Relaxed structures from a DFT study of the etch step (*Si)3SiBr + Br2(g) → (*Si)2SiBr2 + *SiBr (Br2 breaking the Si-Si back bond) on Si(111), with one Br on each top Si atom

They can include metastable forms and reference structures, such as a clean host or a free molecule. Learned potentials proposed many of the starting structures, and made any amorphous part.

A slab (Br9H9Si54), relaxed in r2SCAN+rVV10 with the first 27 atoms held:
72
Lattice="11.531 0 0 -5.7655 9.9861 0 0 0 22.5" pbc="T T F"
H 1.922 1.11 6
H 5.765 1.11 6
H 9.609 1.11 6
H 0 4.438 6
H 3.844 4.438 6
H 7.687 4.438 6
H -1.922 7.767 6
H 1.922 7.767 6
H 5.766 7.767 6
Si 1.922 1.11 7.496
Si 5.765 1.11 7.496
Si 9.609 1.11 7.496
Si 0 4.438 7.496
Si 3.844 4.438 7.496
Si 7.687 4.438 7.496
Si -1.922 7.767 7.496
Si 1.922 7.767 7.496
Si 5.766 7.767 7.496
Si 0 0 8.28
Si 3.844 0 8.28
Si 7.687 0 8.28
Si -1.922 3.329 8.28
Si 1.922 3.329 8.28
Si 5.766 3.329 8.28
Si -3.844 6.657 8.28
Si 0 6.657 8.28
Si 3.844 6.657 8.28
Si 0 0 10.629
Si 3.844 0 10.629
Si 7.688 0 10.629
Si -1.921 3.328 10.629
Si 1.922 3.328 10.629
Si 5.766 3.328 10.629
Si -3.843 6.657 10.629
Si 0 6.657 10.629
Si 3.844 6.657 10.629
Si 0.001 2.219 11.416
Si 3.845 2.218 11.416
Si 7.688 2.218 11.416
Si -1.921 5.547 11.416
Si 1.923 5.547 11.416
Si 5.766 5.547 11.416
Si -3.843 8.876 11.416
Si 0.001 8.876 11.416
Si 3.845 8.876 11.416
Si 0.001 2.218 13.772
Si 3.845 2.219 13.771
Si 7.688 2.218 13.772
Si -1.921 5.547 13.772
Si 1.923 5.547 13.771
Si 5.767 5.547 13.771
Si -3.843 8.876 13.772
Si 0.001 8.876 13.772
Si 3.844 8.876 13.772
Si 1.923 1.109 14.54
Si 5.767 1.109 14.541
Si 9.61 1.109 14.54
Si 0.002 4.437 14.539
Si 3.845 4.437 14.54
Si 7.689 4.437 14.54
Si -1.921 7.766 14.54
Si 1.923 7.766 14.54
Si 5.767 7.766 14.54
Br 1.925 1.107 16.766
Br 5.767 1.108 16.766
Br 9.611 1.108 16.766
Br 0.004 4.437 16.765
Br 3.847 4.438 16.766
Br 7.692 4.437 16.766
Br -1.921 7.766 16.766
Br 1.924 7.765 16.766
Br 5.766 7.764 16.766

A slab (Br9H9Si54), relaxed in r2SCAN+rVV10 with the first 27 atoms held:
72
Lattice="11.531 0 0 -5.7655 9.9861 0 0 0 27.5" pbc="T T F"
H 1.922 1.11 6
H 5.765 1.11 6
H 9.609 1.11 6
H 0 4.438 6
H 3.844 4.438 6
H 7.687 4.438 6
H -1.922 7.767 6
H 1.922 7.767 6
H 5.766 7.767 6
Si 1.922 1.11 7.496
Si 5.765 1.11 7.496
Si 9.609 1.11 7.496
Si 0 4.438 7.496
Si 3.844 4.438 7.496
Si 7.687 4.438 7.496
Si -1.922 7.767 7.496
Si 1.922 7.767 7.496
Si 5.766 7.767 7.496
Si 0 0 8.28
Si 3.844 0 8.28
Si 7.687 0 8.28
Si -1.922 3.329 8.28
Si 1.922 3.329 8.28
Si 5.766 3.329 8.28
Si -3.844 6.657 8.28
Si 0 6.657 8.28
Si 3.844 6.657 8.28
Si 0 0 10.629
Si 3.844 0 10.629
Si 7.688 0 10.629
Si -1.922 3.329 10.629
Si 1.922 3.328 10.629
Si 5.766 3.328 10.629
Si -3.843 6.657 10.629
Si 0 6.657 10.629
Si 3.844 6.657 10.629
Si 0.001 2.219 11.416
Si 3.845 2.218 11.416
Si 7.688 2.219 11.416
Si -1.921 5.547 11.416
Si 1.923 5.547 11.416
Si 5.766 5.547 11.416
Si -3.843 8.876 11.416
Si 0.001 8.876 11.416
Si 3.845 8.876 11.416
Si 0.001 2.219 13.771
Si 3.844 2.219 13.772
Si 7.688 2.219 13.772
Si -1.921 5.547 13.772
Si 1.923 5.547 13.771
Si 5.766 5.547 13.771
Si -3.843 8.876 13.772
Si 0.001 8.876 13.772
Si 3.844 8.876 13.772
Si 1.923 1.109 14.539
Si 5.767 1.109 14.54
Si 9.61 1.109 14.54
Si 0.001 4.437 14.54
Si 3.845 4.438 14.539
Si 7.688 4.437 14.54
Si -1.921 7.766 14.539
Si 1.923 7.766 14.539
Si 5.767 7.766 14.539
Br 1.924 1.108 16.765
Br 5.769 1.107 16.765
Br 9.612 1.108 16.766
Br 0.002 4.437 16.765
Br 3.846 4.436 16.765
Br 7.689 4.437 16.766
Br -1.919 7.766 16.765
Br 1.925 7.765 16.765
Br 5.768 7.765 16.765

A slab (Br11H9Si54), relaxed in r2SCAN+rVV10 with the first 27 atoms held:
74
Lattice="11.531 0 0 -5.7655 9.9861 0 0 0 27.5" pbc="T T F"
H 1.922 1.11 6
H 5.765 1.11 6
H 9.609 1.11 6
H 0 4.438 6
H 3.844 4.438 6
H 7.687 4.438 6
H -1.922 7.767 6
H 1.922 7.767 6
H 5.766 7.767 6
Si 1.922 1.11 7.496
Si 5.765 1.11 7.496
Si 9.609 1.11 7.496
Si 0 4.438 7.496
Si 3.844 4.438 7.496
Si 7.687 4.438 7.496
Si -1.922 7.767 7.496
Si 1.922 7.767 7.496
Si 5.766 7.767 7.496
Si 0 0 8.28
Si 3.844 0 8.28
Si 7.687 0 8.28
Si -1.922 3.329 8.28
Si 1.922 3.329 8.28
Si 5.766 3.329 8.28
Si -3.844 6.657 8.28
Si 0 6.657 8.28
Si 3.844 6.657 8.28
Si 0.001 -0.001 10.63
Si -1.921 3.328 10.629
Si 1.922 3.328 10.629
Si 5.766 3.327 10.629
Si -3.844 6.656 10.629
Si 0.001 6.659 10.629
Si 3.844 6.657 10.629
Si -1.922 9.985 10.63
Si 1.923 9.984 10.629
Si 0.001 2.218 11.416
Si 3.844 2.218 11.415
Si 7.689 2.216 11.414
Si -1.92 5.548 11.412
Si 1.922 5.548 11.415
Si 5.765 5.546 11.414
Si -3.844 8.875 11.418
Si 0.001 8.877 11.418
Si 3.845 8.875 11.418
Si 0.003 2.218 13.773
Si 3.848 2.213 13.772
Si 7.692 2.216 13.768
Si -1.914 5.55 13.766
Si 1.925 5.548 13.772
Si 5.775 5.549 13.77
Si -3.841 8.875 13.775
Si 0.003 8.876 13.774
Si 3.848 8.875 13.774
Si 1.924 1.108 14.543
Si 5.771 1.11 14.544
Si 9.613 1.108 14.542
Si 0.004 4.437 14.54
Si 3.852 4.436 14.526
Si 7.698 4.436 14.528
Si -1.918 7.766 14.542
Si 1.926 7.767 14.543
Si 5.769 7.765 14.546
Br 1.917 1.101 16.767
Br 5.759 1.135 16.769
Br 9.607 1.106 16.766
Br -0.016 4.437 16.765
Br 3.768 4.443 16.765
Br 7.682 4.438 16.751
Br 5.759 7.74 16.772
Br -1.923 7.768 16.766
Br 1.916 7.776 16.768
Br 5.411 4.4 19.528
Br 6.024 4.435 21.748

A slab (Br11H9Si54), relaxed in r2SCAN+rVV10 with the first 27 atoms held:
74
Lattice="11.531 0 0 -5.7655 9.9861 0 0 0 27.5" pbc="T T F"
H 1.922 1.11 6
H 5.765 1.11 6
H 9.609 1.11 6
H 0 4.438 6
H 3.844 4.438 6
H 7.687 4.438 6
H -1.922 7.767 6
H 1.922 7.767 6
H 5.766 7.767 6
Si 1.922 1.11 7.496
Si 5.765 1.11 7.496
Si 9.609 1.11 7.496
Si 0 4.438 7.496
Si 3.844 4.438 7.496
Si 7.687 4.438 7.496
Si -1.922 7.767 7.496
Si 1.922 7.767 7.496
Si 5.766 7.767 7.496
Si 0 0 8.28
Si 3.844 0 8.28
Si 7.687 0 8.28
Si -1.922 3.329 8.28
Si 1.922 3.329 8.28
Si 5.766 3.329 8.28
Si -3.844 6.657 8.28
Si 0 6.657 8.28
Si 3.844 6.657 8.28
Si 0 0 10.629
Si 3.844 0 10.629
Si 7.688 0 10.629
Si -1.921 3.329 10.629
Si 1.922 3.329 10.629
Si 5.766 3.329 10.629
Si -3.843 6.657 10.629
Si 0 6.657 10.629
Si 3.844 6.657 10.629
Si 0.001 2.219 11.416
Si 3.845 2.219 11.415
Si 7.689 2.219 11.416
Si -1.921 5.547 11.416
Si 1.923 5.548 11.416
Si 5.767 5.547 11.416
Si -3.843 8.876 11.415
Si 0.001 8.876 11.415
Si 3.845 8.876 11.416
Si 0.001 2.218 13.771
Si 3.845 2.218 13.77
Si 7.688 2.218 13.772
Si -1.92 5.546 13.773
Si 1.923 5.548 13.772
Si 5.768 5.548 13.772
Si -3.843 8.877 13.771
Si 0.002 8.876 13.77
Si 3.845 8.876 13.773
Si 1.924 1.11 14.539
Si 5.768 1.108 14.538
Si 9.611 1.109 14.541
Si 0.002 4.436 14.541
Si 3.846 4.437 14.536
Si 7.689 4.436 14.541
Si -1.92 7.766 14.536
Si 1.923 7.766 14.54
Si 5.768 7.767 14.54
Br 1.932 1.111 16.764
Br 5.761 1.11 16.763
Br 9.612 1.109 16.766
Br 0.004 4.435 16.767
Br 3.843 4.435 16.763
Br 7.688 4.436 16.767
Br -1.917 7.773 16.764
Br 1.923 7.769 16.767
Br 5.771 7.769 16.767
Br 3.967 2.24 19.955
Br -2.04 9.951 19.987

A slab (Br11H9Si54), relaxed in r2SCAN+rVV10 with the first 27 atoms held:
74
Lattice="11.531 0 0 -5.7655 9.9861 0 0 0 27.5" pbc="T T F"
H 1.922 1.11 6
H 5.765 1.11 6
H 9.609 1.11 6
H 0 4.438 6
H 3.844 4.438 6
H 7.687 4.438 6
H -1.922 7.767 6
H 1.922 7.767 6
H 5.766 7.767 6
Si 1.922 1.11 7.496
Si 5.765 1.11 7.496
Si 9.609 1.11 7.496
Si 0 4.438 7.496
Si 3.844 4.438 7.496
Si 7.687 4.438 7.496
Si -1.922 7.767 7.496
Si 1.922 7.767 7.496
Si 5.766 7.767 7.496
Si 0 0 8.28
Si 3.844 0 8.28
Si 7.687 0 8.28
Si -1.922 3.329 8.28
Si 1.922 3.329 8.28
Si 5.766 3.329 8.28
Si -3.844 6.657 8.28
Si 0 6.657 8.28
Si 3.844 6.657 8.28
Si 7.703 0.008 10.633
Si -1.925 3.337 10.625
Si 1.901 3.318 10.592
Si 5.75 3.328 10.639
Si 3.841 6.646 10.638
Si 0.002 6.677 10.624
Si -5.759 9.98 10.625
Si -1.909 9.976 10.626
Si 7.658 6.637 10.667
Si -0.014 2.212 11.407
Si 3.813 2.221 11.381
Si 7.686 2.233 11.417
Si 1.911 5.523 11.375
Si -1.906 5.561 11.408
Si -3.829 8.875 11.408
Si 0.021 8.891 11.434
Si 3.859 8.868 11.418
Si 5.721 5.52 11.53
Si 3.664 2.528 13.686
Si 2.1 5.245 13.677
Si -0.083 2.173 13.761
Si 7.674 2.276 13.773
Si -1.767 5.61 13.753
Si 3.886 8.832 13.773
Si 0.101 8.936 13.793
Si -3.718 8.968 13.752
Si 5.984 5.668 13.935
Si 9.535 1.064 14.548
Si 1.92 1.21 14.492
Si 5.653 1.314 14.487
Si 0.1 4.388 14.499
Si 2.041 7.572 14.492
Si -1.811 7.83 14.543
Si 7.899 4.482 14.563
Si 5.902 7.916 14.579
Br 4.627 4.86 15.619
Br 2.002 1.193 16.718
Br 5.739 1.286 16.738
Br 0.21 4.443 16.724
Br 2.062 7.665 16.722
Br 9.608 1.102 16.771
Br 7.988 4.467 16.782
Br -1.801 7.833 16.768
Br 5.929 7.957 16.803
Si 4.026 3.433 18.731
Br 5.779 4.391 19.784
Br 3.652 1.615 20.026

A slab (Br11H9Si54), relaxed in r2SCAN+rVV10 with the first 27 atoms held:
74
Lattice="11.531 0 0 -5.7655 9.9861 0 0 0 27.5" pbc="T T F"
H 1.922 1.11 6
H 5.765 1.11 6
H 9.609 1.11 6
H 0 4.438 6
H 3.844 4.438 6
H 7.687 4.438 6
H -1.922 7.767 6
H 1.922 7.767 6
H 5.766 7.767 6
Si 1.922 1.11 7.496
Si 5.765 1.11 7.496
Si 9.609 1.11 7.496
Si 0 4.438 7.496
Si 3.844 4.438 7.496
Si 7.687 4.438 7.496
Si -1.922 7.767 7.496
Si 1.922 7.767 7.496
Si 5.766 7.767 7.496
Si 0 0 8.28
Si 3.844 0 8.28
Si 7.687 0 8.28
Si -1.922 3.329 8.28
Si 1.922 3.329 8.28
Si 5.766 3.329 8.28
Si -3.844 6.657 8.28
Si 0 6.657 8.28
Si 3.844 6.657 8.28
Si 1.929 3.337 10.638
Si 5.759 3.342 10.639
Si 9.61 3.311 10.633
Si -0.017 6.648 10.623
Si -3.827 6.652 10.624
Si 3.843 6.68 10.594
Si -5.758 9.983 10.626
Si 1.914 9.983 10.626
Si 3.846 0.036 10.667
Si 0.014 2.21 11.417
Si 7.675 2.212 11.417
Si -1.923 5.522 11.433
Si 1.936 5.569 11.376
Si 5.751 5.574 11.379
Si -3.836 8.864 11.41
Si -0.004 8.858 11.409
Si 3.844 8.891 11.408
Si 3.845 2.273 11.528
Si 2.256 5.543 13.679
Si 5.433 5.549 13.684
Si 0.058 2.204 13.773
Si 7.635 2.201 13.772
Si -1.922 5.433 13.792
Si -3.86 8.725 13.755
Si 0.022 8.718 13.755
Si 3.844 8.964 13.764
Si 3.847 1.974 13.933
Si 9.612 1.19 14.548
Si 0.22 4.431 14.493
Si 7.464 4.431 14.488
Si -1.92 7.642 14.543
Si 2.012 7.705 14.499
Si 5.683 7.715 14.499
Si 1.861 0.92 14.579
Si 5.831 0.912 14.566
Br 3.858 3.559 15.613
Br 0.156 4.369 16.723
Br 7.511 4.377 16.733
Br 2.015 7.59 16.726
Br 5.73 7.65 16.727
Br 5.885 0.844 16.786
Br 1.837 0.875 16.802
Br 9.614 1.116 16.772
Br -1.92 7.631 16.769
Si 4.609 4.788 18.725
Br 4.407 2.766 19.708
Br 6.11 5.817 20.066

A slab (Br11H9Si54), relaxed in r2SCAN+rVV10 with the first 27 atoms held:
74
Lattice="11.531 0 0 -5.7655 9.9861 0 0 0 27.5" pbc="T T F"
H 1.922 1.11 6
H 5.766 1.11 6
H 9.609 1.11 6
H 0 4.438 6
H 3.844 4.438 6
H 7.687 4.438 6
H -1.922 7.767 6
H 1.922 7.767 6
H 5.766 7.767 6
Si 1.922 1.11 7.496
Si 5.766 1.11 7.496
Si 9.609 1.11 7.496
Si 0 4.438 7.496
Si 3.844 4.438 7.496
Si 7.687 4.438 7.496
Si -1.922 7.767 7.496
Si 1.922 7.767 7.496
Si 5.766 7.767 7.496
Si 0 0 8.28
Si 3.844 0 8.28
Si 7.687 0 8.28
Si -1.922 3.329 8.28
Si 1.922 3.329 8.28
Si 5.766 3.329 8.28
Si -3.844 6.658 8.28
Si 0 6.658 8.28
Si 3.844 6.658 8.28
Si 3.868 0.038 10.637
Si 11.525 0.002 10.626
Si -1.919 3.34 10.604
Si 1.968 3.272 10.65
Si 5.771 3.341 10.643
Si 0 6.623 10.613
Si 3.853 6.642 10.649
Si 7.629 6.683 10.634
Si 1.94 9.969 10.613
Si -1.973 5.572 11.344
Si 0.013 8.84 11.34
Si -0.005 2.229 11.387
Si 7.707 2.21 11.354
Si 1.938 5.491 11.406
Si -3.822 8.918 11.388
Si 3.847 8.863 11.436
Si 5.737 5.531 11.53
Si 3.91 2.237 11.564
Si 7.727 2.207 13.677
Si 0.009 2.286 13.725
Si -2.15 5.655 13.661
Si 1.551 5.699 13.724
Si -0.001 8.79 13.659
Si -3.859 9.008 13.725
Si 3.856 8.889 13.801
Si 5.643 5.566 13.95
Si 4.038 2.248 13.989
Si 5.897 0.957 14.414
Si 7.601 4.422 14.436
Si -0.351 4.513 14.427
Si 9.651 1.14 14.521
Si 1.964 1.25 14.548
Si -1.979 7.844 14.49
Si 1.912 7.816 14.57
Si 5.821 7.85 14.558
Br 2.338 4.47 15.531
Si 4.587 4.123 15.578
Br 6.389 0.556 16.529
Br 6.213 8.48 16.646
Br 9.684 1.162 16.744
Br 1.644 1.414 16.743
Br 7.677 4.211 16.654
Br -0.54 4.572 16.665
Br -1.886 7.891 16.708
Br 1.862 7.565 16.774
Br 4.773 5.867 17.105
Br 4.449 2.79 17.455

A slab (Br11H9Si54), relaxed in r2SCAN+rVV10 with the first 27 atoms held:
74
Lattice="11.531 0 0 -5.7655 9.9861 0 0 0 27.5" pbc="T T F"
H 1.922 1.11 6
H 5.765 1.11 6
H 9.609 1.11 6
H 0 4.438 6
H 3.844 4.438 6
H 7.687 4.438 6
H -1.922 7.767 6
H 1.922 7.767 6
H 5.766 7.767 6
Si 1.922 1.11 7.496
Si 5.765 1.11 7.496
Si 9.609 1.11 7.496
Si 0 4.438 7.496
Si 3.844 4.438 7.496
Si 7.687 4.438 7.496
Si -1.922 7.767 7.496
Si 1.922 7.767 7.496
Si 5.766 7.767 7.496
Si 0 0 8.28
Si 3.844 0 8.28
Si 7.687 0 8.28
Si -1.922 3.329 8.28
Si 1.922 3.329 8.28
Si 5.766 3.329 8.28
Si -3.844 6.657 8.28
Si 0 6.657 8.28
Si 3.844 6.657 8.28
Si -0.101 6.716 10.543
Si 3.839 0.039 10.647
Si -1.89 3.307 10.625
Si 1.956 3.337 10.648
Si 3.855 6.622 10.647
Si 7.655 6.642 10.646
Si -5.744 9.972 10.636
Si 1.956 9.969 10.625
Si 5.772 3.326 10.665
Si 1.778 5.63 11.267
Si 0.046 2.209 11.417
Si 7.718 2.201 11.393
Si -1.935 5.537 11.359
Si 3.874 8.84 11.417
Si -3.823 8.865 11.435
Si 0 8.894 11.358
Si 3.881 2.215 11.575
Si 5.793 5.519 11.572
Br 3.471 4.67 13.325
Si 1.527 5.771 13.625
Si 7.851 2.123 13.735
Si -1.834 5.545 13.688
Si 0.042 8.804 13.687
Si 0.139 2.169 13.777
Si 3.952 8.773 13.778
Si -3.807 8.852 13.803
Si 4.068 2.148 14.081
Si 5.946 5.385 14.081
Si 5.97 0.953 14.496
Si 9.764 1.015 14.53
Si 7.931 4.336 14.498
Si -1.875 7.739 14.522
Si 2.053 1.083 14.649
Si -0.038 4.371 14.564
Si 5.851 7.662 14.648
Si 1.953 7.83 14.563
Si 4.751 3.913 15.863
Br 2.887 5.006 16.402
Br 5.952 0.86 16.706
Br 8 4.397 16.709
Br -1.925 7.766 16.745
Br 9.708 1.05 16.756
Br -0.2 4.418 16.776
Br 1.829 7.954 16.774
Br 1.95 1.124 16.874
Br 5.767 7.735 16.874
Br 5.15 3.678 18.136
